Relaxed structures: R-3 CrI3(0001) on P-3m1 Nd2O3(0001)

1 cell of CrI3(0001) on 3 of Nd2O3(0001), with [2-1-10] along [1-100]; the film is strained by −3.5% and −3.5% in the plane and +3.8% along its normal. The learned potential PET-MAD placed the film on the substrate, for up to three pairs of terminations. DFT then relaxed up to 6 Å on each side of the interface, with the rest of the substrate held and the rest of the film rigid, and the same atoms of each slab alone.

The interface (8 Cr, 24 I, 24 Nd and 36 O atoms), relaxed in r2SCAN+rVV10:
92
Lattice="0 6.6531 0 -5.7618 -3.3266 0 0 0 64" pbc="T T F"
O -3.842 2.216 7.129
O -0.001 2.216 7.129
O -1.921 5.543 7.129
Nd -1.922 1.106 7.812
Nd -3.842 4.432 7.812
Nd -0.001 4.432 7.812
O -5.758 -3.32 9.38
O -3.838 0.006 9.38
O -1.917 3.333 9.38
Nd -1.923 -1.11 10.913
Nd -3.843 2.217 10.913
Nd -0.002 2.217 10.913
O -3.839 -2.217 11.608
O -5.76 1.11 11.608
O -1.919 1.11 11.608
O -1.921 -1.109 13.419
O -3.841 2.218 13.419
O 0 2.218 13.419
Nd -3.841 -2.218 14.061
Nd -1.921 1.109 14.061
Nd 0 4.435 14.061
O -3.841 0 15.538
O 0 0 15.538
O -1.921 3.327 15.538
Nd -1.921 -1.109 17.016
Nd -3.841 2.218 17.016
Nd 0 2.218 17.016
O -3.841 -2.218 17.658
O -1.921 1.109 17.658
O 0 4.435 17.658
O -1.921 -1.109 19.402
O -3.841 2.218 19.402
O 0 2.218 19.402
Nd -3.841 -2.218 20.045
Nd -1.921 1.109 20.045
Nd 0 4.435 20.045
O -3.841 0 21.522
O 0 0 21.522
O -1.921 3.327 21.522
Nd -1.921 -1.109 23
Nd -3.841 2.218 23
Nd 0 2.218 23
O -3.841 -2.218 23.642
O -1.921 1.109 23.642
O 0 4.435 23.642
O -1.917 -1.106 25.406
O -3.841 2.214 25.406
O -0.004 2.22 25.406
Nd -3.841 -2.217 26.058
Nd -1.92 1.11 26.06
Nd 0 4.436 26.06
O -3.842 -0.017 27.558
O -5.745 3.335 27.558
O -1.935 3.338 27.558
Nd -5.756 -1.109 29.083
Nd -1.924 -1.11 29.083
Nd -3.841 2.225 29.083
O -5.761 1.111 29.706
O -1.92 1.111 29.703
O -3.84 -2.216 29.758
I -3.832 2.164 32.837
I -0.039 2.256 32.837
I -1.859 5.578 32.837
Cr -5.751 1.115 34.436
Cr -1.909 1.115 34.43
I -0.06 -0.03 36.04
I -3.826 0.083 36.037
I -1.845 3.29 36.038
I -5.645 -1.049 39.635
I -3.93 2.289 39.635
I -1.916 5.432 39.635
Cr -3.83 -2.211 41.263
Cr -5.751 1.115 41.251
I -3.936 -0.047 42.879
I -5.651 3.268 42.879
I -1.903 3.451 42.879
I -5.757 -1.221 46.55
I -2.009 -1.038 46.55
I -3.724 2.278 46.55
Cr -3.83 -2.211 48.166
Cr -1.909 1.115 48.177
I -5.744 -3.202 49.793
I -3.731 -0.058 49.793
I -2.015 3.279 49.793
I -3.836 2.106 53.465
I -0.088 2.289 53.465
I -1.804 5.604 53.465
Cr -5.751 1.115 55.092
Cr -1.909 1.115 55.081
I -0.095 -0.047 56.708
I -3.824 0.125 56.708
I -1.81 3.268 56.708

The strained slab of R-3 CrI3(0001) alone (8 Cr and 24 I atoms), relaxed in r2SCAN+rVV10:
32
Lattice="0 6.6531 0 -5.7618 -3.3266 0 0 0 38.4" pbc="T T F"
I -3.833 2.143 7.24
I -0.06 2.267 7.24
I -1.838 5.591 7.24
Cr -5.751 1.116 8.847
Cr -1.911 1.117 8.841
I -0.059 -0.029 10.447
I -3.827 0.085 10.449
I -1.844 3.292 10.449
I -5.645 -1.048 14.121
I -3.929 2.289 14.121
I -1.916 5.432 14.121
Cr -3.83 -2.211 15.748
Cr -5.75 1.116 15.737
I -3.936 -0.047 17.364
I -5.651 3.269 17.364
I -1.903 3.452 17.364
I -5.757 -1.221 21.036
I -2.009 -1.038 21.036
I -3.724 2.278 21.036
Cr -3.83 -2.211 22.652
Cr -1.909 1.115 22.663
I -5.744 -3.201 24.279
I -3.73 -0.058 24.279
I -2.015 3.279 24.279
I -3.836 2.106 27.951
I -0.088 2.289 27.951
I -1.804 5.605 27.951
Cr -5.75 1.115 29.578
Cr -1.909 1.115 29.567
I -0.094 -0.047 31.194
I -3.824 0.125 31.194
I -1.81 3.268 31.194
